Relaxed structures: I41/a BaWO4(001) on Pnma CaTiO3(010)

1 cell of BaWO4(001) on 1 of CaTiO3(010), with [010] along [001]; the film is strained by −2.9% and −4.4% in the plane and +2.9% along its normal. The learned potential PET-MAD placed the film on the substrate, for up to three pairs of terminations. DFT then relaxed up to 6 Å on each side of the interface, with the rest of the substrate held and the rest of the film rigid, and the same atoms of each slab alone.

The interface (6 Ba, 10 Ca, 54 O, 10 Ti and 6 W atoms), relaxed in r2SCAN+rVV10:
86
Lattice="5.3625 0 0 0 5.4441 0 0 0 50.4" pbc="T T F"
O 3.027 2.587 6.662
O 5.021 5.307 6.662
Ca 2.774 0.259 6.872
Ca 5.277 2.984 6.872
O 1.096 1.595 8.279
O 1.587 4.319 8.278
Ti 0.003 0.055 8.514
Ti 2.682 2.776 8.513
O 3.775 1.091 8.827
O 4.27 3.814 8.826
O 0.396 0.098 10.474
Ca 5.337 2.506 10.499
O 2.286 2.821 10.474
Ca 2.708 5.226 10.499
O 3.803 1.143 12.057
O 4.24 3.865 12.057
Ti 0 0 12.361
Ti 2.681 2.722 12.361
O 1.122 1.579 12.665
O 1.559 4.302 12.665
Ca 2.637 0.225 14.266
O 3.089 2.623 14.266
Ca 0.044 2.947 14.266
O 4.954 5.345 14.266
O 1.122 1.579 15.867
O 1.559 4.302 15.867
Ti 0 0 16.171
Ti 2.681 2.722 16.171
O 3.803 1.143 16.475
O 4.24 3.865 16.475
O 0.408 0.099 18.076
Ca 5.319 2.497 18.076
O 2.273 2.821 18.076
Ca 2.725 5.219 18.076
O 3.814 1.163 19.646
O 4.231 3.886 19.65
Ti 2.671 2.688 19.961
Ti 5.359 5.406 19.964
O 1.133 1.579 20.287
O 1.55 4.301 20.287
Ca 2.596 0.23 21.927
O 3.137 2.603 21.87
Ca 0.068 2.925 21.946
O 4.91 5.349 21.881
O 1.189 1.475 23.422
O 1.522 4.19 23.361
Ti 5.297 0.078 23.718
Ti 2.71 2.836 23.686
O 3.856 1.115 24.141
O 4.256 3.8 24.087
O 0.723 0.075 25.727
O 2.159 3.028 25.816
Ba 4.629 2.142 26.494
W 1.8 4.524 26.734
O 3.286 5.324 27.291
O 0.805 3.922 28.063
O 0.665 1.256 28.713
O 3.187 2.703 28.857
W 1.79 2.104 29.804
Ba 4.431 4.859 29.827
O 2.475 0.835 30.842
O 0.968 3.314 30.84
O 5.154 0.831 31.995
O 3.647 3.314 31.993
W 4.399 2.072 33.023
Ba 1.719 4.794 33.036
O 3.169 1.316 34.062
O 0.267 2.829 34.06
O 0.27 0.106 35.237
O 3.171 4.036 35.24
Ba 1.718 2.072 36.265
W 4.402 4.795 36.276
O 3.649 0.592 37.305
O 5.157 3.557 37.308
O 0.966 0.592 38.459
O 2.472 3.553 38.46
Ba 4.401 2.074 39.501
W 1.719 4.795 39.485
O 2.977 0.074 40.513
O 0.464 4.074 40.517
O 0.403 1.33 41.713
O 3.042 2.814 41.72
W 1.719 2.072 42.675
Ba 4.401 4.798 42.772
O 2.416 0.82 43.704
O 1.016 3.323 43.703

The strained slab of I41/a BaWO4(001) alone (6 Ba, 24 O and 6 W atoms), relaxed in r2SCAN+rVV10:
36
Lattice="5.3625 0 0 0 5.4441 0 0 0 32" pbc="T T F"
O 0.894 0.34 6.981
O 2.316 3.31 7.009
Ba 4.514 2.072 7.89
W 1.759 4.65 8.017
O 3.188 5.435 8.772
O 0.585 3.932 9.165
O 0.561 1.267 10.09
O 3.075 2.731 10.151
W 1.749 2.071 11.146
Ba 4.41 4.804 11.154
O 2.474 0.822 12.179
O 0.967 3.301 12.177
O 5.153 0.818 13.332
O 3.646 3.301 13.33
W 4.399 2.059 14.36
Ba 1.718 4.781 14.373
O 3.168 1.303 15.399
O 0.266 2.816 15.398
O 0.269 0.093 16.574
O 3.17 4.023 16.577
Ba 1.717 2.059 17.602
W 4.401 4.782 17.613
O 3.648 0.579 18.642
O 5.156 3.544 18.645
O 0.965 0.579 19.796
O 2.471 3.54 19.797
Ba 4.4 2.061 20.837
W 1.718 4.782 20.822
O 2.976 0.061 21.85
O 0.463 4.061 21.854
O 0.402 1.317 23.05
O 3.041 2.801 23.057
W 1.718 2.059 24.012
Ba 4.4 4.785 24.109
O 2.415 0.807 25.041
O 1.015 3.309 25.04

The interface (6 Ba, 10 Ca, 54 O, 10 Ti and 6 W atoms), relaxed in r2SCAN+rVV10:
86
Lattice="5.3625 0 0 0 5.4441 0 0 0 50.4" pbc="T T F"
O 3.849 1.16 6.584
O 4.197 3.883 6.581
Ti 5.262 0.09 6.94
Ti 2.783 2.813 6.94
O 1.206 1.425 7.106
O 1.479 4.148 7.107
Ca 2.592 0.178 8.609
Ca 0.092 2.899 8.609
O 3.115 2.633 8.746
O 4.931 5.353 8.745
O 1.131 1.59 10.321
O 1.552 4.312 10.322
Ti 2.668 2.653 10.661
Ti 0.013 5.375 10.662
O 3.813 1.172 10.964
O 4.233 3.894 10.965
O 0.408 0.099 12.531
Ca 5.319 2.497 12.531
O 2.273 2.821 12.531
Ca 2.725 5.219 12.531
O 3.803 1.143 14.132
O 4.24 3.865 14.132
Ti 0 0 14.436
Ti 2.681 2.722 14.436
O 1.122 1.579 14.74
O 1.559 4.302 14.74
Ca 2.637 0.225 16.341
O 3.089 2.623 16.341
Ca 0.044 2.947 16.341
O 4.954 5.345 16.341
O 1.122 1.579 17.942
O 1.559 4.302 17.942
Ti 0 0 18.246
Ti 2.681 2.722 18.246
O 3.803 1.143 18.55
O 4.24 3.865 18.55
O 0.401 0.1 20.141
Ca 5.335 2.502 20.105
O 2.281 2.82 20.145
Ca 2.711 5.226 20.105
O 3.798 1.128 21.746
O 4.249 3.843 21.759
Ti 5.361 0.066 22.103
Ti 2.713 2.776 22.076
O 1.131 1.573 22.339
O 1.561 4.292 22.328
Ca 2.736 0.246 23.714
Ca 0.016 3.009 23.734
O 3.066 2.6 23.98
O 4.956 5.326 23.951
O 1.739 5.009 25.727
O 0.284 2.15 25.876
W 0.578 0.561 26.646
Ba 3.123 2.979 26.615
O 4.436 5.239 27.224
O 1.534 1.082 28.04
O 1.72 3.781 28.798
O 4.534 2.376 28.935
Ba 3.287 0.222 29.862
W 0.568 2.968 29.88
O 1.391 1.761 30.911
O 5.246 4.24 30.908
O 4.07 1.757 32.063
O 2.563 4.24 32.062
Ba 0.635 0.276 33.105
W 3.315 2.998 33.091
O 2.085 2.242 34.13
O 4.545 3.755 34.129
O 4.548 1.033 35.305
O 2.087 4.963 35.308
W 3.318 0.277 36.344
Ba 0.634 2.998 36.333
O 2.565 1.518 37.373
O 4.072 4.483 37.376
O 5.245 1.518 38.527
O 1.388 4.479 38.529
W 0.635 0.277 39.554
Ba 3.317 3 39.569
O 1.893 1 40.582
O 4.742 5 40.585
O 4.681 2.256 41.781
O 1.958 3.741 41.788
W 0.635 2.999 42.744
Ba 3.317 0.28 42.84
O 1.332 1.746 43.772
O 5.294 4.249 43.771
